Relaxed structures: I-42d ZnSnP2(110) on P-4m2 AlInP2(100) [zincblende (110)]

1 cell of ZnSnP2(110) on 2 of AlInP2(100), with [1-1-1] along [011]; the film is strained by +0.8% and +0.5% in the plane and −0.4% along its normal. The learned potential PET-MAD placed the film on the substrate, for up to three pairs of terminations. DFT then relaxed up to 6 Å on each side of the interface, with the rest of the substrate held and the rest of the film rigid, and the same atoms of each slab alone.

The interface (10 Al, 10 In, 44 P, 12 Sn and 12 Zn atoms), relaxed in r2SCAN+rVV10:
88
Lattice="3.9996 5.688 0 -3.9996 5.688 0 0 0 56" pbc="T T F"
P -2.005 3.937 6.956
P 1.995 3.938 6.956
In -0.006 5.266 7.538
In -0.006 10.954 7.538
Al -1.999 8.508 9.044
Al 2.001 8.508 9.044
P 0 1.528 9.094
P 0 7.216 9.094
P -1.999 4.105 11.087
P 2.001 4.105 11.087
In 0.002 5.67 11.134
In 0.002 11.358 11.134
P 0 1.55 13.102
Al -2 2.844 13.102
Al 2 2.844 13.102
P 0 7.238 13.102
In 0 0 15.102
P -2 4.138 15.102
P 2 4.138 15.102
In 0 5.688 15.102
P 0 1.55 17.102
Al -2 2.844 17.102
Al 2 2.844 17.102
P 0 7.238 17.102
In 0 0 19.101
P -2 4.138 19.101
P 2 4.138 19.101
In 0 5.688 19.101
P -0.001 1.543 21.109
Al 1.994 2.838 21.088
P -0.002 7.239 21.105
Al 2.002 8.526 21.09
In 0.003 0.025 23.146
P -2.014 4.13 23.077
P 2.011 4.138 23.074
In -0.005 5.67 23.093
Al 1.946 2.832 25.05
Al -1.953 2.866 25.089
P 0 7.256 25.105
P -0.008 1.513 25.184
P 2.089 4.304 26.934
P -2.1 4.229 27.009
Zn -3.945 5.711 27.009
Sn -0.056 5.662 27.061
P -0.103 1.417 28.918
Zn -2.005 2.863 28.943
Sn -2.009 8.503 28.995
P 0.089 7.111 29.1
P -1.926 4.258 30.875
P 1.902 4.266 31.047
Zn -0.019 5.673 30.981
Sn -0.005 11.364 30.976
P -0.1 7.108 32.865
P 0.077 1.421 33.036
Zn 1.989 2.839 32.952
Sn 1.989 8.521 32.95
P 2.076 4.267 34.85
Sn -0.012 5.677 34.934
Zn 3.99 5.682 34.935
P -2.099 4.263 35.02
P -0.1 1.42 36.833
Sn 1.989 2.833 36.918
Zn 1.989 8.527 36.919
P 0.077 7.109 37.004
P -1.924 4.267 38.817
Zn -0.01 5.682 38.902
Sn 3.988 5.677 38.901
P 1.901 4.263 38.988
P -0.1 7.108 40.8
Zn 1.989 2.839 40.886
Sn 1.989 8.521 40.885
P 0.077 1.421 40.971
P 2.076 4.267 42.785
Sn -0.012 5.677 42.869
Zn 3.99 5.682 42.87
P -2.099 4.263 42.955
P -0.098 1.404 44.761
Sn 1.982 2.832 44.844
Zn 1.993 8.515 44.836
P 0.069 7.095 44.959
P -1.893 4.289 46.744
P 1.885 4.275 46.914
Sn -0.002 11.34 46.851
Zn -0.006 5.745 46.965
Sn 1.903 8.147 48.417
Zn -1.955 8.163 48.402
P 0.041 1.312 48.983
P -0.093 6.942 49.044

The strained slab of I-42d ZnSnP2(110) alone (24 P, 12 Sn and 12 Zn atoms), relaxed in r2SCAN+rVV10:
48
Lattice="3.9996 5.688 0 -3.9996 5.688 0 0 0 35.84" pbc="T T F"
P -2.102 4.088 6.78
P 2.05 4.149 6.846
Sn -0.1 5.283 7.427
Zn 0.041 10.984 7.454
P -0.112 1.421 8.913
Zn -1.99 2.903 8.873
Sn -2.005 8.495 8.973
P 0.116 7.138 9.08
P -1.928 4.253 10.87
Zn -0.004 5.67 10.995
Sn 3.98 5.673 10.989
P 1.901 4.244 11.063
P -0.1 7.108 12.875
P 0.077 1.421 13.046
Zn 1.989 2.839 12.961
Sn 1.989 8.521 12.96
P 2.076 4.267 14.86
Sn -0.012 5.677 14.944
Zn 3.99 5.682 14.945
P -2.099 4.263 15.03
P -0.1 1.42 16.843
Sn 1.989 2.833 16.928
Zn 1.989 8.527 16.929
P 0.077 7.109 17.013
P -1.924 4.267 18.827
Zn -0.01 5.682 18.912
Sn 3.988 5.677 18.911
P 1.901 4.263 18.998
P -0.1 7.108 20.81
Zn 1.989 2.839 20.896
Sn 1.989 8.521 20.895
P 0.077 1.421 20.981
P 2.076 4.267 22.795
Sn -0.012 5.677 22.879
Zn 3.99 5.682 22.88
P -2.099 4.263 22.965
P -0.098 1.404 24.771
Zn 1.993 8.515 24.846
Sn 1.982 2.832 24.854
P 0.069 7.095 24.969
P -1.893 4.289 26.754
P 1.885 4.275 26.924
Sn -0.002 11.34 26.861
Zn -0.006 5.745 26.975
Sn 1.903 8.147 28.427
Zn -1.955 8.163 28.412
P 0.041 1.312 28.993
P -0.093 6.942 29.054

The interface (10 Al, 10 In, 44 P, 12 Sn and 12 Zn atoms), relaxed in r2SCAN+rVV10:
88
Lattice="3.9996 5.688 0 -3.9996 5.688 0 0 0 56" pbc="T T F"
P -0.003 1.447 6.848
P -0.003 7.135 6.848
Al -2.002 8.162 7.522
Al 1.998 8.162 7.522
In 0.002 0.021 8.973
In 0.002 5.709 8.973
P -2 4.163 9.14
P 2 4.163 9.14
P 0.001 1.526 11.059
P 0.001 7.214 11.059
Al -1.999 8.517 11.117
Al 2.001 8.517 11.117
In 0 0 13.089
P -2 4.138 13.089
P 2 4.138 13.089
In 0 5.688 13.089
P 0 1.55 15.088
Al -2 2.844 15.088
Al 2 2.844 15.088
P 0 7.238 15.088
In 0 0 17.088
P -2 4.138 17.088
P 2 4.138 17.088
In 0 5.688 17.088
P 0 1.55 19.088
Al -2 2.844 19.088
Al 2 2.844 19.088
P 0 7.238 19.088
In 0.002 0.006 21.096
P -2.002 4.136 21.078
P 1.998 4.142 21.076
In -0.004 5.69 21.092
Al -2.005 8.507 23.043
P -0.01 1.552 23.102
Al -1.999 2.861 23.083
P 0.005 7.243 23.096
P 2.007 4.182 24.998
P -2.015 4.109 25.074
In -3.951 5.705 25.123
In -0.055 5.663 25.073
Sn 1.943 2.818 27.129
Zn -1.943 2.867 27.076
P 0.094 7.173 27.131
P -0.102 1.409 27.218
P -2.1 4.269 28.996
Zn 0.005 0.017 29.101
Sn -0.014 5.665 29.143
P 2.09 4.283 29.172
P 0.081 1.427 31
Zn 1.987 2.848 31.072
Sn 1.996 8.528 31.073
P -0.097 7.125 31.179
P 1.903 4.269 32.973
P -1.92 4.27 33.144
Zn -0.009 5.688 33.059
Sn 3.991 5.682 33.059
Sn 1.99 2.838 35.042
P 0.079 7.115 34.958
Zn 1.992 8.53 35.043
P -0.097 1.424 35.128
P -2.097 4.268 36.941
Sn -0.009 5.682 37.026
Zn 3.991 5.688 37.027
P 2.08 4.27 37.112
P 0.079 1.427 38.925
Zn 1.992 2.842 39.011
Sn 1.99 8.526 39.009
P -0.097 7.112 39.096
P 1.903 4.269 40.908
Zn -0.009 5.688 40.995
Sn 3.991 5.682 40.993
P -1.92 4.27 41.079
P 0.079 7.115 42.893
Sn 1.99 2.838 42.977
Zn 1.992 8.53 42.978
P -0.097 1.424 43.063
P -2.095 4.252 44.869
Zn -0.005 11.364 44.944
Sn -0.016 5.68 44.952
P 2.072 4.255 45.067
P 0.11 1.449 46.852
P -0.112 7.123 47.022
Sn 2 8.501 46.959
Zn 1.997 2.906 47.073
Zn 0.047 5.323 48.51
Sn -0.095 10.995 48.525
P -1.956 4.16 49.091
P 1.91 4.103 49.153
